Relaxed structures: Im-3m Li(110) on I4/m Hf5Te4(110)

10 cells of Li(110) on 3 of Hf5Te4(110), with [3-3-1] along [1-1-1]; the film is strained by +3.0% and −2.9% in the plane and +0.5% along its normal. The learned potential PET-MAD placed the film on the substrate, for up to three pairs of terminations. DFT then relaxed up to 6 Å on each side of the interface, with the rest of the substrate held and the rest of the film rigid, and the same atoms of each slab alone.

The interface (Hf30Li50Te24), relaxed in r2SCAN+rVV10:
104
Lattice="-1.8867 7.5406 0 -11.3203 0 0 0 0 38.4" pbc="T T F"
Te -9.435 5.839 6.953
Te -5.662 5.839 6.953
Te -1.888 5.839 6.953
Hf -9.438 0.43 7.372
Hf -5.664 0.43 7.372
Hf -1.891 0.43 7.372
Te -11.321 2.562 7.672
Te -7.547 2.562 7.672
Te -3.774 2.562 7.672
Hf -11.32 5.094 9.056
Hf -7.547 5.094 9.056
Hf -3.773 5.094 9.056
Hf -9.438 7.534 9.564
Hf -5.664 7.534 9.564
Hf -1.891 7.534 9.564
Hf -9.434 2.426 9.923
Hf -5.66 2.426 9.923
Hf -1.887 2.426 9.923
Te -9.434 5.004 11.276
Te -5.66 5.004 11.276
Te -1.887 5.004 11.276
Hf -11.32 7.104 11.942
Hf -7.547 7.104 11.942
Hf -3.773 7.104 11.942
Te -11.32 1.761 12.051
Te -7.547 1.761 12.051
Te -3.773 1.761 12.051
Te -11.32 5.779 14.518
Te -7.547 5.779 14.518
Te -3.773 5.779 14.518
Hf -11.32 0.436 14.627
Hf -7.547 0.436 14.627
Hf -3.773 0.436 14.627
Te -5.653 2.536 15.25
Te -9.434 2.548 15.28
Te -1.896 2.537 15.25
Hf -9.437 5.109 16.633
Hf -5.663 5.087 16.635
Hf -1.891 5.089 16.62
Hf -9.445 0.008 17.015
Hf -1.911 0 17.052
Hf -7.53 7.539 17.05
Hf -11.365 2.487 17.44
Hf -7.511 2.496 17.434
Hf -3.777 2.467 17.442
Te -3.756 4.979 18.831
Te -11.343 4.973 18.851
Te -7.561 5.012 18.866
Hf -9.527 7.117 19.309
Hf -1.845 7.125 19.315
Te -9.421 1.854 19.492
Hf -5.62 7.055 19.47
Te -5.661 1.707 19.592
Te -1.898 1.748 19.598
Li -11.374 3.032 21.227
Li -6.151 3.775 21.365
Li -3.201 5.105 21.573
Li -11.464 5.942 21.644
Li -3.701 1.974 21.7
Li -8.614 5.161 21.682
Li -1.261 0.375 21.982
Li -6.226 0.454 21.955
Li -9.204 1.083 21.969
Li -5.722 6.464 22.408
Li -7.579 2.612 24.09
Li -1.957 2.754 24.055
Li -10.29 4.023 24.061
Li -4.673 4.123 24.109
Li -1.679 5.737 24.094
Li -9.882 7.04 24.141
Li -10.751 1.097 24.307
Li -4.878 1.142 24.358
Li -7.353 5.583 24.398
Li -4.225 7.219 24.505
Li -6.472 0.279 26.71
Li -0.811 0.279 26.71
Li -9.113 1.787 26.71
Li -3.453 1.787 26.71
Li -11.755 3.295 26.71
Li -6.094 3.295 26.71
Li -8.736 4.803 26.71
Li -3.076 4.803 26.71
Li -11.377 6.311 26.71
Li -5.717 6.311 26.71
Li -10.616 1.023 29.149
Li -4.956 1.023 29.149
Li -7.597 2.531 29.149
Li -1.937 2.531 29.149
Li -10.239 4.039 29.149
Li -4.578 4.039 29.149
Li -7.22 5.547 29.149
Li -1.56 5.547 29.149
Li -9.861 7.055 29.149
Li -4.201 7.055 29.149
Li -6.469 0.274 31.537
Li -0.808 0.274 31.537
Li -9.11 1.782 31.537
Li -3.45 1.782 31.537
Li -11.752 3.291 31.537
Li -6.091 3.291 31.537
Li -8.733 4.799 31.537
Li -3.072 4.799 31.537
Li -11.374 6.307 31.537
Li -5.714 6.307 31.537

The strained slab of Im-3m Li(110) alone (Li50), relaxed in r2SCAN+rVV10:
50
Lattice="-1.8867 7.5406 0 -11.3203 0 0 0 0 23.04" pbc="T T F"
Li -6.52 0.375 6.694
Li -0.856 0.38 6.706
Li -9.162 1.888 6.707
Li -3.497 1.878 6.715
Li -11.802 3.398 6.706
Li -6.136 3.389 6.686
Li -8.783 4.899 6.696
Li -3.125 4.902 6.698
Li -11.422 6.409 6.701
Li -5.763 6.409 6.697
Li -10.62 1.033 9.096
Li -4.962 1.012 9.094
Li -7.595 2.534 9.089
Li -1.94 2.546 9.098
Li -10.238 4.047 9.094
Li -4.589 4.039 9.089
Li -7.227 5.544 9.084
Li -1.56 5.556 9.09
Li -9.864 7.06 9.091
Li -4.203 7.075 9.096
Li -6.471 0.271 11.527
Li -0.811 0.271 11.527
Li -9.113 1.779 11.527
Li -3.453 1.779 11.527
Li -11.754 3.287 11.527
Li -6.094 3.287 11.527
Li -8.735 4.795 11.527
Li -3.075 4.795 11.527
Li -11.377 6.303 11.527
Li -5.717 6.303 11.527
Li -10.616 1.015 13.966
Li -4.955 1.015 13.966
Li -7.597 2.523 13.966
Li -1.937 2.523 13.966
Li -10.238 4.031 13.966
Li -4.578 4.031 13.966
Li -7.219 5.539 13.966
Li -1.559 5.539 13.966
Li -9.861 7.047 13.966
Li -4.201 7.047 13.966
Li -6.468 0.266 16.354
Li -0.808 0.266 16.354
Li -9.11 1.774 16.354
Li -3.449 1.774 16.354
Li -11.751 3.283 16.354
Li -6.091 3.283 16.354
Li -8.732 4.791 16.354
Li -3.072 4.791 16.354
Li -11.374 6.299 16.354
Li -5.713 6.299 16.354
